Relaxed point defects in ZnBe3Se4 (I-42m)

Each is one defect in a periodic cell, named by the atoms that it adds and removes. Nearby atoms may have rearranged, and its site needn't be the most stable one. Unless it was free, the lattice is the bulk crystal's, which may come from another functional.

Li in place of one Be atom (Be35LiSe48Zn12, charge -1), relaxed in r2SCAN+rVV10:
96
Lattice="-7.9169 -7.9169 -5.2549 7.9169 -7.9169 -5.2549 5.2779 -5.2779 10.5097" pbc="T T T"
Se 1.397 -14.438 -9.145
Be -0.042 -13.191 -7.915
Se 1.228 -11.817 -6.633
Be -0.006 -10.585 -5.253
Be 5.28 -10.553 -5.252
Zn 2.614 -7.947 -5.251
Zn 2.619 -13.215 -5.22
Se 4.018 -17.069 -3.875
Se -1.237 -11.822 -3.875
Se 4.045 -11.786 -3.879
Se -4.014 -9.34 -3.916
Se 1.228 -9.345 -3.868
Se 6.517 -9.321 -3.888
Se -1.255 -6.533 -3.867
Se 4.003 -6.518 -3.915
Se 1.289 -14.54 -3.77
Be 7.955 -10.57 -2.662
Be -5.271 -7.962 -2.663
Be 5.267 -7.883 -2.659
Be 2.645 -15.793 -2.599
Be 0.035 -13.19 -2.593
Be 5.284 -13.176 -2.621
Be -2.636 -10.579 -2.64
Be 2.649 -10.558 -2.61
Be -0.009 -7.939 -2.627
Be -2.661 -5.295 -2.617
Be 2.63 -5.287 -2.64
Se 9.213 -9.219 -1.49
Se 6.621 -6.628 -1.488
Se 3.904 -14.411 -1.354
Se 6.686 -11.941 -1.381
Se -1.415 -9.164 -1.374
Se 3.891 -9.152 -1.382
Se -3.901 -6.691 -1.378
Se 1.399 -6.702 -1.39
Se -1.411 -3.89 -1.381
Se 3.866 -3.886 -1.393
Se 1.404 -11.928 -1.337
Zn 5.293 -15.818 -0.003
Be 2.636 -13.193 0.015
Be 7.917 -13.179 0.001
Zn -0.01 -10.541 0.021
Zn 5.288 -10.545 0.026
Be -2.661 -7.921 0.001
Be 2.653 -7.923 -0.001
Li 7.914 -7.926 0
Zn -0.005 -5.303 -0.02
Zn 5.292 -5.304 -0.032
Be 2.638 -2.654 -0.019
Se 3.868 -17.21 1.338
Se 1.408 -3.918 1.338
Se 1.385 -14.438 1.377
Se 6.689 -14.431 1.384
Se -1.414 -11.955 1.381
Se 3.866 -11.964 1.387
Se 9.148 -11.941 1.379
Se 1.401 -9.146 1.386
Se -1.409 -6.681 1.375
Se 3.892 -6.694 1.379
Se 6.613 -9.22 1.486
Be 2.628 -15.844 2.615
Be 7.903 -15.846 2.643
Be -0.013 -13.2 2.625
Be 5.269 -13.205 2.628
Be 10.538 -13.186 2.623
Be 2.631 -10.562 2.635
Be -2.657 -10.548 2.621
Be -0.004 -7.911 2.629
Be 2.65 -5.292 2.613
Be 7.87 -10.57 2.657
Be 5.263 -7.962 2.66
Se 4.04 -14.618 3.867
Se 9.311 -14.601 3.877
Se 1.229 -11.803 3.876
Se 6.489 -11.83 3.907
Se 11.785 -11.792 3.874
Se -1.241 -9.317 3.872
Se 3.997 -9.33 3.918
Se 9.311 -9.318 3.874
Se 1.234 -6.511 3.877
Se 6.509 -6.521 3.885
Se 4.045 -4.056 3.873
Zn 2.647 -13.208 5.235
Be 10.538 -10.549 5.243
Zn 7.909 -7.926 5.245
Zn 2.625 -2.628 5.218
Zn 13.187 -13.195 5.252
Be -0.013 -10.564 5.253
Be 5.257 -10.571 5.268
Zn 2.611 -7.914 5.273
Be 5.276 -5.289 5.252
Se 1.22 -9.327 6.641
Se 6.502 -9.323 6.63
Se 4.026 -6.515 6.636
Be 5.264 -7.924 7.88
Se 6.667 -6.685 9.126
